Relaxed point defects in Zn6As3ClBr2 (I212121)

Each is one defect in a periodic cell, named by the atoms that it adds and removes. Nearby atoms may have rearranged, and its site needn't be the most stable one. Unless it was free, the lattice is the bulk crystal's, which may come from another functional.

Li in place of one Zn atom (As24Br16Cl8LiZn47, charge +1), relaxed in r2SCAN+rVV10:
96
Lattice="0 11.4021 0 11.4016 5.7011 0 2.8504 -2.8505 -17.6635" pbc="T T T"
Zn 7.131 3.2 -17.621
Zn 7.142 8.724 -17.633
Br 2.831 1.383 -16.255
Br 8.564 1.395 -16.271
As 11.378 4.247 -16.218
As 5.666 4.311 -16.16
Br 8.506 7.047 -16.15
Br 2.846 7.112 -16.182
As 5.696 9.882 -16.185
As 11.381 9.97 -16.211
Zn 6.83 0.004 -14.804
Zn 10.248 8.499 -14.771
Zn 10.318 2.778 -14.724
Zn 4.461 2.886 -14.727
Zn 12.498 5.701 -14.743
Zn 12.588 11.336 -14.705
Zn 4.522 8.558 -14.624
Zn 6.663 5.643 -14.5
As 5.689 1.441 -13.333
Br 8.59 10.022 -13.279
Br 2.832 -1.383 -13.207
Br 2.85 4.291 -13.204
Br 8.572 4.279 -13.238
As 11.385 7.125 -13.24
As 11.483 12.792 -13.211
As 5.612 7.184 -13.048
Zn 7.324 2.398 -11.982
Zn 12.882 8.257 -11.834
Zn 7.17 8.454 -11.781
Zn 4.445 0.291 -11.714
Zn 9.973 6.021 -11.729
Zn 10.141 11.594 -11.696
Zn 12.752 14.101 -11.718
Zn 4.522 6.501 -11.077
Cl 11.361 4.334 -10.384
Cl 5.764 10.066 -10.417
As 2.921 1.446 -10.317
As 8.518 7.187 -10.302
Cl 11.463 9.986 -10.307
As 8.599 12.747 -10.33
Cl 5.539 4.508 -10.104
As 2.638 7.469 -9.918
Zn 1.975 -0.394 -9.277
Zn 7.305 11.307 -8.982
Zn 1.529 5.63 -8.862
Zn 7.328 5.676 -8.939
Zn 9.594 2.785 -8.8
Zn 4.013 2.855 -8.776
Zn 9.664 8.389 -8.645
As 2.789 9.112 -8.082
Cl 5.786 1.56 -7.604
As 2.759 4.271 -7.387
As 8.584 4.371 -7.428
As 8.429 9.957 -7.386
Cl 11.204 12.702 -7.389
Cl 11.367 7.175 -7.339
Cl 5.766 6.952 -7.177
Zn 4.809 9.147 -6.843
Zn 1.328 8.598 -6.215
Zn 10.124 5.5 -6.054
Zn 1.288 3.127 -5.955
Zn 7.174 3.234 -5.958
Zn 9.895 11.121 -5.953
Zn 4.246 5.379 -5.943
Zn 7.331 8.867 -5.605
Li 4.885 12.424 -5.521
As 5.434 10.003 -4.658
As 11.523 15.614 -4.656
As 5.599 4.128 -4.465
Br 2.81 7.071 -4.501
As 11.299 9.978 -4.457
Br 8.491 12.818 -4.48
Br 2.7 1.468 -4.426
Br 8.55 7.034 -4.406
Zn 6.794 11.345 -3.108
Zn 10.372 14.238 -3.1
Zn 1.139 -0.116 -3.025
Zn 6.754 5.532 -2.953
Zn 1.092 5.644 -2.968
Zn 4.521 8.504 -3.044
Zn 4.423 2.812 -2.883
Zn 10.264 8.524 -2.933
Br 8.56 4.208 -1.584
As 5.667 7.09 -1.558
Br 8.468 9.949 -1.58
Br 2.812 4.252 -1.459
As 11.391 7.011 -1.54
Br 2.843 9.923 -1.531
As 5.642 12.699 -1.548
As 11.404 12.835 -1.522
Zn 7.137 13.856 -0.126
Zn 1.417 2.421 -0.033
Zn 9.958 5.951 -0.016
Zn 7.087 8.206 -0.045
Zn 1.41 8.271 -0.013
Zn 9.973 11.714 -0.029

Li in place of one Zn atom (As24Br16Cl8LiZn47, atomic moments summing to 0.5 μB), relaxed in r2SCAN+rVV10:
96
Lattice="0 11.4021 0 11.4016 5.7011 0 2.8504 -2.8505 -17.6635" pbc="T T T"
Zn 12.84 3.152 -17.658
Zn 9.967 5.398 -17.656
Zn 7.124 3.174 -17.634
Zn 7.123 8.809 -17.638
Br 2.83 1.436 -16.186
Br 8.556 1.432 -16.188
As 5.673 4.3 -16.16
As 11.4 4.267 -16.169
Br 2.844 7.13 -16.169
As 5.687 9.944 -16.161
As 11.394 9.996 -16.171
Br 8.506 7.104 -16.139
Zn 6.804 0.031 -14.73
Zn 10.312 2.818 -14.669
Zn 4.497 2.897 -14.681
Zn 12.505 5.735 -14.697
Zn 10.242 8.535 -14.731
Zn 12.57 11.375 -14.657
Zn 6.711 5.694 -14.581
Zn 4.538 8.566 -14.634
Br 2.832 -1.388 -13.209
As 5.669 1.455 -13.235
Br 8.552 4.28 -13.226
As 11.364 7.147 -13.202
Br 8.566 10.019 -13.238
As 11.444 12.806 -13.157
Br 2.854 4.332 -13.142
As 5.631 7.163 -13.088
Zn 7.272 2.459 -11.87
Zn 12.821 8.312 -11.769
Zn 7.191 8.365 -11.78
Zn 4.309 0.292 -11.71
Zn 9.968 5.985 -11.704
Zn 12.817 14.021 -11.681
Zn 10.09 11.61 -11.633
Zn 4.344 6.244 -11.328
Cl 5.821 10.097 -10.402
As 2.823 1.432 -10.289
Cl 11.313 4.313 -10.323
As 8.523 7.147 -10.257
Cl 11.427 9.99 -10.26
As 8.592 12.806 -10.259
Cl 5.596 4.423 -10.137
As 2.805 7.502 -9.962
Zn 1.687 -0.119 -8.939
Zn 3.998 2.854 -8.831
Zn 9.75 2.861 -8.838
Zn 7.32 5.68 -8.837
Li 4.914 8.556 -8.825
Zn 9.763 8.564 -8.834
Zn 7.323 11.434 -8.819
Zn 1.691 5.832 -8.718
As 2.813 9.619 -7.698
Cl 5.602 1.299 -7.515
As 2.815 4.269 -7.374
As 8.586 4.3 -7.403
Cl 11.428 7.112 -7.402
As 8.521 9.964 -7.398
Cl 5.816 7.009 -7.252
Cl 11.315 12.795 -7.337
Zn 4.345 10.876 -6.314
Zn 10.089 5.493 -6.032
Zn 1.418 8.774 -5.999
Zn 9.981 11.122 -5.96
Zn 1.408 3.084 -5.9
Zn 4.301 5.402 -5.947
Zn 7.189 8.738 -5.877
Zn 7.262 3.234 -5.801
As 5.635 9.942 -4.562
Br 2.86 1.369 -4.527
Br 2.835 7.09 -4.455
As 11.372 9.961 -4.458
As 11.449 15.691 -4.523
As 5.67 4.246 -4.427
Br 8.566 7.084 -4.418
Br 8.55 12.817 -4.438
Zn 6.717 11.402 -3.062
Zn 1.161 0.025 -3.024
Zn 4.514 2.795 -2.979
Zn 1.121 5.669 -2.968
Zn 4.53 8.545 -3.016
Zn 10.322 14.27 -3.018
Zn 6.797 5.675 -2.933
Zn 10.243 8.582 -2.926
Br 2.844 4.269 -1.471
Br 8.56 4.27 -1.502
As 11.407 7.113 -1.505
As 5.673 7.154 -1.492
Br 2.841 9.98 -1.498
Br 8.503 9.985 -1.495
As 5.675 12.797 -1.486
As 11.405 12.835 -1.503
Zn 1.426 2.529 0.001
Zn 1.421 8.278 -0.011
Zn 9.948 11.726 -0.023
Zn 7.142 13.945 -0.043

Li in place of one Zn atom (As24Br16Cl8LiZn47, charge -1), relaxed in r2SCAN+rVV10:
96
Lattice="0 11.4021 0 11.4016 5.7011 0 2.8504 -2.8505 -17.6635" pbc="T T T"
Zn 4.258 -0.334 -17.658
Br 2.84 1.409 -16.164
Br 8.55 1.403 -16.198
As 5.688 4.28 -16.167
Br 2.855 7.117 -16.181
Br 8.549 7.115 -16.179
As 11.418 9.949 -16.161
As 11.392 4.258 -16.141
As 5.69 9.973 -16.149
Zn 6.836 0.022 -14.692
Zn 4.563 2.833 -14.692
Zn 10.252 2.796 -14.692
Zn 6.833 5.718 -14.693
Zn 12.529 5.687 -14.657
Zn 4.571 8.519 -14.673
Zn 10.267 8.511 -14.693
Zn 12.566 11.392 -14.699
Br 2.851 -1.442 -13.204
As 5.708 1.435 -13.193
Br 2.852 4.253 -13.197
Br 8.551 4.267 -13.225
As 5.718 7.12 -13.17
As 11.38 7.106 -13.174
Br 8.553 9.968 -13.226
As 11.413 12.795 -13.211
Zn 4.324 0.25 -11.702
Zn 7.12 2.597 -11.709
Zn 4.317 5.936 -11.695
Zn 9.98 5.927 -11.687
Zn 7.095 8.33 -11.676
Zn 12.784 8.27 -11.689
Zn 10.017 11.628 -11.722
Zn 12.771 13.992 -11.706
Cl 5.736 10.011 -10.36
As 2.85 1.404 -10.272
Cl 11.401 4.231 -10.334
Cl 5.693 4.265 -10.295
As 2.817 7.085 -10.29
As 8.535 7.113 -10.255
Cl 11.388 9.951 -10.286
As 8.583 12.821 -10.291
Zn 4.068 2.848 -8.852
Zn 7.365 11.376 -8.887
Zn 1.845 -0.175 -8.842
Zn 9.764 2.827 -8.821
Zn 1.626 5.671 -8.823
Zn 9.726 8.493 -8.761
Zn 7.329 5.756 -8.745
Zn 3.814 8.512 -8.74
Cl 5.814 1.582 -7.549
As 2.835 4.242 -7.395
As 8.615 4.308 -7.4
Cl 5.694 7.021 -7.374
As 8.514 9.972 -7.391
Cl 11.398 12.818 -7.416
Cl 11.372 7.17 -7.332
As 3.044 10.066 -7.217
Zn 4.296 5.434 -5.974
Zn 10.048 5.504 -5.961
Zn 1.466 8.885 -5.963
Zn 9.949 11.172 -5.961
Li 4.384 11.813 -6.031
Zn 1.362 3.112 -5.943
Zn 7.183 3.164 -5.936
Zn 7.068 8.919 -5.852
As 5.476 10.073 -4.608
As 5.689 4.249 -4.479
Br 2.847 7.08 -4.454
As 11.359 10.005 -4.48
Br 8.528 12.823 -4.459
As 11.401 15.673 -4.473
Br 2.766 1.499 -4.356
Br 8.534 7.131 -4.439
Zn 4.561 2.83 -2.97
Zn 1.142 5.711 -3.019
Zn 6.829 5.662 -2.984
Zn 4.714 8.561 -3.03
Zn 10.265 8.564 -2.981
Zn 6.692 11.239 -2.996
Zn 10.265 14.223 -3.016
Zn 1.135 -0.043 -2.948
Br 2.844 4.264 -1.469
Br 8.554 4.251 -1.473
As 5.709 7.1 -1.49
As 11.38 7.113 -1.496
Br 8.549 9.949 -1.457
As 5.714 12.791 -1.502
As 11.402 12.815 -1.507
Br 2.845 9.973 -1.447
Zn 4.239 6.001 -0.018
Zn 9.95 6.006 0.001
Zn 1.433 8.25 -0.028
Zn 7.146 8.223 -0.004
Zn 4.246 11.724 -0.012
Zn 9.975 11.689 -0.018
Zn 7.154 13.899 -0.018
